Relaxed structures: Amm2 La4O4Se3(110) on Fd-3m Si(110)

1 cell of La4O4Se3(110) on 6 of Si(110), with [1-10] along [1-1-1]; the film is strained by +1.1% and −0.6% in the plane and −0.2% along its normal. The learned potential PET-MAD placed the film on the substrate, for up to three pairs of terminations. DFT then relaxed up to 6 Å on each side of the interface, with the rest of the substrate held and the rest of the film rigid, and the same atoms of each slab alone.

The interface (12 H, 40 La, 40 O, 30 Se and 144 Si atoms), relaxed in r2SCAN+rVV10:
266
Lattice="7.6806 5.431 0 -7.6806 10.862 0 0 0 56" pbc="T T F"
H 0.008 2.223 6.884
H -1.909 4.58 6.884
H 1.932 4.58 6.884
H 5.772 4.58 6.884
H -3.832 7.654 6.884
H 0.008 7.654 6.884
H 3.848 7.654 6.884
H -5.749 10.012 6.884
H -1.909 10.011 6.884
H 1.932 10.011 6.884
H -3.832 13.085 6.884
H 0.008 13.085 6.884
Si 0.008 1.355 8.1
Si -1.913 5.451 8.099
Si 1.927 5.451 8.099
Si 5.768 5.451 8.099
Si -3.832 6.786 8.1
Si 0.008 6.786 8.1
Si 3.849 6.786 8.1
Si -5.753 10.882 8.099
Si -1.913 10.882 8.099
Si 1.928 10.882 8.099
Si -3.832 12.217 8.1
Si 0.008 12.217 8.1
Si 0.006 2.723 10
Si 3.846 2.723 10
Si -1.913 4.077 9.998
Si 1.927 4.077 9.998
Si 5.767 4.077 9.998
Si -3.834 8.154 10
Si 0.006 8.154 10
Si 3.846 8.154 10
Si -5.754 9.508 9.998
Si -1.914 9.508 9.998
Si 1.927 9.508 9.998
Si 0.006 13.585 10
Si 0.004 1.359 11.912
Si -1.918 5.435 11.914
Si 1.922 5.435 11.914
Si 5.763 5.435 11.914
Si -3.836 6.79 11.912
Si 0.004 6.79 11.912
Si 3.844 6.79 11.912
Si -5.758 10.866 11.914
Si -1.918 10.866 11.914
Si 1.922 10.866 11.914
Si -3.836 12.221 11.912
Si 0.004 12.221 11.912
Si 0 2.716 13.827
Si 3.84 2.716 13.827
Si -1.92 4.073 13.827
Si 1.92 4.073 13.827
Si 5.76 4.073 13.827
Si -3.84 8.147 13.827
Si 0 8.146 13.827
Si 3.84 8.146 13.827
Si -5.76 9.504 13.827
Si -1.92 9.504 13.827
Si 1.92 9.504 13.827
Si 0 13.578 13.827
Si 0 1.358 15.747
Si -1.92 5.431 15.747
Si 1.92 5.431 15.747
Si 5.76 5.431 15.747
Si -3.84 6.789 15.747
Si 0 6.789 15.747
Si 3.84 6.789 15.747
Si -5.76 10.862 15.747
Si -1.92 10.862 15.747
Si 1.92 10.862 15.747
Si -3.84 12.22 15.747
Si 0 12.22 15.747
Si 0 2.716 17.667
Si 3.84 2.715 17.667
Si -1.92 4.073 17.667
Si 1.92 4.073 17.667
Si 5.76 4.073 17.667
Si -3.84 8.147 17.667
Si 0 8.146 17.667
Si 3.84 8.146 17.667
Si -5.76 9.504 17.667
Si -1.92 9.504 17.667
Si 1.92 9.504 17.667
Si 0 13.578 17.667
Si 0 1.358 19.587
Si -1.92 5.431 19.587
Si 1.92 5.431 19.587
Si 5.76 5.431 19.587
Si -3.84 6.789 19.587
Si 0 6.789 19.587
Si 3.84 6.789 19.587
Si -5.76 10.862 19.587
Si -1.92 10.862 19.587
Si 1.92 10.862 19.587
Si -3.84 12.22 19.587
Si 0 12.22 19.587
Si 0 2.716 21.508
Si 3.84 2.715 21.508
Si -1.92 4.073 21.508
Si 1.92 4.073 21.508
Si 5.76 4.073 21.508
Si -3.84 8.147 21.508
Si 0 8.146 21.508
Si 3.84 8.146 21.508
Si -5.76 9.504 21.508
Si -1.92 9.504 21.508
Si 1.92 9.504 21.508
Si 0 13.578 21.508
Si 0 1.358 23.428
Si -1.92 5.431 23.428
Si 1.92 5.431 23.428
Si 5.76 5.431 23.428
Si -3.84 6.789 23.428
Si 0 6.789 23.428
Si 3.84 6.789 23.428
Si -5.76 10.862 23.428
Si -1.92 10.862 23.428
Si 1.92 10.862 23.428
Si -3.84 12.22 23.428
Si 0 12.22 23.428
Si 0.036 2.738 25.329
Si -1.901 4.059 25.34
Si 5.74 4.07 25.32
Si -0.013 8.153 25.332
Si -1.933 9.507 25.337
Si 1.911 9.479 25.314
Si 1.955 4.096 25.373
Si -3.839 8.131 25.37
Si 3.842 8.147 25.389
Si -5.765 9.506 25.379
Si -3.841 13.557 25.379
Si -0.014 13.581 25.353
Si -0.018 1.321 27.23
Si 5.738 5.46 27.19
Si -3.808 6.676 27.243
Si 0.039 6.795 27.228
Si 1.885 10.893 27.196
Si -1.842 5.365 27.28
Si 1.957 5.463 27.31
Si -5.74 10.864 27.326
Si -1.935 10.85 27.257
Si -3.838 12.223 27.344
Si -0.04 12.249 27.291
Si 3.862 6.854 27.384
Si -0.167 3.036 28.773
Si 1.865 9.276 28.834
Si -1.949 9.298 28.982
Si 5.771 4.247 29.128
Si -5.779 9.319 29.108
Si 3.903 2.85 29.18
Si 1.87 4.057 29.239
Si -3.836 7.984 29.161
Si 0.012 8.025 29.247
Si -0.09 13.549 29.242
Si 3.931 8.33 29.32
Si -1.902 4.382 29.473
O -3.705 7.214 30.628
O 1.739 4.748 30.703
La -0.536 10.96 31.013
Se -5.56 10.141 31.262
Se -3.446 13.011 31.39
Se 3.753 7.576 31.54
La -1.552 7.037 31.655
O 1.593 10.85 31.726
La -0.93 15.185 31.946
La -5.153 7.35 32.535
La 2.828 4.875 32.632
O -0.558 9.103 32.553
O -0.359 0.933 32.77
Se -1.891 4.315 32.979
La 1.745 9.273 33.364
La 1.709 1.253 33.504
O 5.057 4.817 33.495
O -2.953 7.7 33.501
Se -0.704 12.524 33.642
Se -0.036 5.596 34.024
O 2.701 3.223 34.392
La 5.772 6.942 34.355
O 2.611 11.257 34.407
La -1.813 9.588 34.495
Se -6.407 9.257 34.832
La -2.905 6.143 35.34
Se 2.554 6.698 35.29
O 0.406 9.621 35.322
La -2.75 14.218 35.346
O 0.271 1.837 35.379
Se -4.525 10.576 35.842
La 1.138 11.755 36.205
La 1.31 3.756 36.306
O 5.768 5.377 36.257
O -1.835 8.087 36.301
Se 4.374 8.741 36.646
La 0.248 0.252 37.188
O 3.539 3.736 37.191
O -4.351 6.74 37.188
La 0.398 8.209 37.191
Se -2.062 11.597 37.182
Se -1.458 4.583 37.722
O 1.281 2.177 38.134
La 4.251 5.852 38.063
O 1.188 10.283 38.087
La -3.253 8.672 38.158
Se -0.184 13.665 38.486
Se 1.06 5.658 39.022
O 6.452 6.232 39.029
O -1.019 8.659 39.032
La 3.37 10.606 39.028
La -4.16 13.133 39.032
Se -6.016 9.506 39.562
O 4.31 4.345 39.927
La -0.307 10.775 39.903
La -0.131 2.733 39.998
O -3.277 7.101 39.974
Se 2.939 7.726 40.326
O 2.103 2.72 40.872
La 6.493 4.668 40.868
La -1.037 7.194 40.872
Se -3.498 10.581 40.862
O 1.894 11.156 40.869
Se 4.787 8.998 41.403
La 2.815 4.837 41.743
O -0.154 1.162 41.815
La -4.689 7.656 41.839
O -0.248 9.268 41.767
Se -1.62 12.65 42.167
Se -0.375 4.643 42.703
O 5.016 5.217 42.709
O -2.455 7.644 42.712
La 1.935 9.591 42.709
La -5.596 12.118 42.712
Se 0.229 13.922 43.243
O 2.874 3.329 43.608
La -1.743 9.76 43.584
La 6.122 7.124 43.7
O 2.968 11.517 43.655
Se 1.553 6.702 44.101
La 5.091 3.624 44.511
La -2.511 6.156 44.495
Se -4.914 9.62 44.474
O 0.414 10.161 44.512
O 0.671 1.703 44.627
Se 3.384 8.034 45.171
O -1.736 8.164 45.33
La 1.452 3.799 45.415
O 6.042 5.567 45.497
La 1.472 12.059 45.497
Se -2.86 11.658 45.833
O 3.618 4.018 46.317
La -7.173 10.971 46.442
O -3.902 6.485 46.475
Se -1.58 3.942 46.624
La 0.258 8.544 46.627
Se -1.067 13.009 46.981
La -3.28 8.8 47.075
O 1.52 10.453 47.183
O 1.511 2.229 47.496
La 4.512 5.962 47.471
O -1.389 8.841 48.023
La 3.416 10.349 47.972
Se 0.888 5.845 48.097
La -3.82 13.422 48.138
O 6.753 6.403 48.207
Se -6.035 8.817 48.226
La -0.086 2.774 48.826
O 4.3 4.376 48.99
Se 2.353 7.498 49.141

The strained slab of Amm2 La4O4Se3(110) alone (40 La, 40 O and 30 Se atoms), relaxed in r2SCAN+rVV10:
110
Lattice="7.6806 5.431 0 -7.6806 10.862 0 0 0 32" pbc="T T F"
Se 0.8 13.959 6.563
O -3.056 7.366 7.063
La -0.268 11.306 7.231
Se 3.581 2.848 7.453
Se 4.323 7.67 7.738
O 1.734 10.858 7.804
La -1.09 7.215 7.984
La -1.386 15.269 7.986
Se -2.586 4.346 8.319
La -4.724 7.361 8.426
O 1.236 7.044 8.489
O -0.552 9.431 8.597
O -0.402 0.822 8.893
La 2.538 5.214 8.99
La 1.807 9.165 9.438
La 1.65 1.405 9.6
O 4.865 4.987 9.734
Se -0.632 4.476 9.765
O -2.564 7.669 9.784
Se -0.863 12.648 9.793
O 2.523 3.38 10.626
La 5.796 6.949 10.6
O 2.724 11.337 10.559
La -1.74 9.698 10.701
Se -6.276 9.321 10.797
O 0.469 9.639 11.424
La -2.873 6.181 11.528
La -2.864 14.261 11.458
O 0.294 1.798 11.555
Se 2.446 6.666 11.639
Se -4.49 10.638 11.926
La 1.215 11.787 12.279
O 5.783 5.399 12.421
La 1.289 3.77 12.548
O -1.784 8.108 12.501
Se 4.399 8.764 12.82
La 0.272 0.274 13.362
O 3.563 3.758 13.365
O -4.327 6.762 13.362
La 0.423 8.232 13.365
Se -2.038 11.619 13.355
Se -1.433 4.605 13.896
La 4.276 5.874 14.236
O 1.306 2.2 14.308
La -3.229 8.694 14.332
O 1.212 10.306 14.26
Se -0.159 13.687 14.66
Se 1.085 5.68 15.196
O 6.477 6.255 15.203
O -0.995 8.681 15.205
La 3.395 10.628 15.202
La -4.135 13.155 15.206
Se -5.992 9.528 15.736
O 4.335 4.367 16.101
O -3.252 7.123 16.148
La -0.283 10.798 16.077
La -0.107 2.755 16.172
Se 2.963 7.749 16.5
O 2.128 2.743 17.046
La 6.517 4.69 17.042
La -1.013 7.216 17.046
Se -3.473 10.604 17.036
O 1.918 11.178 17.043
Se 4.812 9.021 17.576
La 2.84 4.859 17.917
O -0.224 9.29 17.941
O -0.13 1.184 17.989
La -4.665 7.679 18.013
Se -1.595 12.672 18.341
Se -0.351 4.665 18.876
O 5.041 5.24 18.883
O -2.43 7.666 18.886
La 1.959 9.613 18.883
La -5.571 12.14 18.886
Se 0.253 13.944 19.417
O 2.899 3.352 19.781
La -1.718 9.782 19.757
O 2.993 11.539 19.829
La 6.147 7.146 19.874
Se 1.577 6.725 20.275
Se -4.889 9.643 20.648
La 5.115 3.646 20.684
La -2.487 6.178 20.669
O 0.439 10.183 20.686
O 0.696 1.726 20.801
Se 3.408 8.056 21.345
O -1.712 8.187 21.503
La 1.476 3.822 21.589
O 6.066 5.589 21.67
La 1.496 12.082 21.671
Se -2.835 11.68 22.007
O 3.643 4.041 22.491
O -3.878 6.507 22.648
La -7.148 10.994 22.616
Se -1.555 3.964 22.797
La 0.282 8.566 22.801
La -3.256 8.823 23.248
Se -1.043 13.031 23.155
O 1.545 10.475 23.357
La 4.536 5.984 23.644
O 1.535 2.251 23.67
La 3.44 10.372 24.146
O -1.365 8.864 24.197
Se 0.912 5.868 24.271
La -3.795 13.444 24.312
O 6.777 6.425 24.381
Se -6.011 8.839 24.4
La -0.062 2.797 25
O 4.324 4.399 25.164
Se 2.378 7.52 25.315
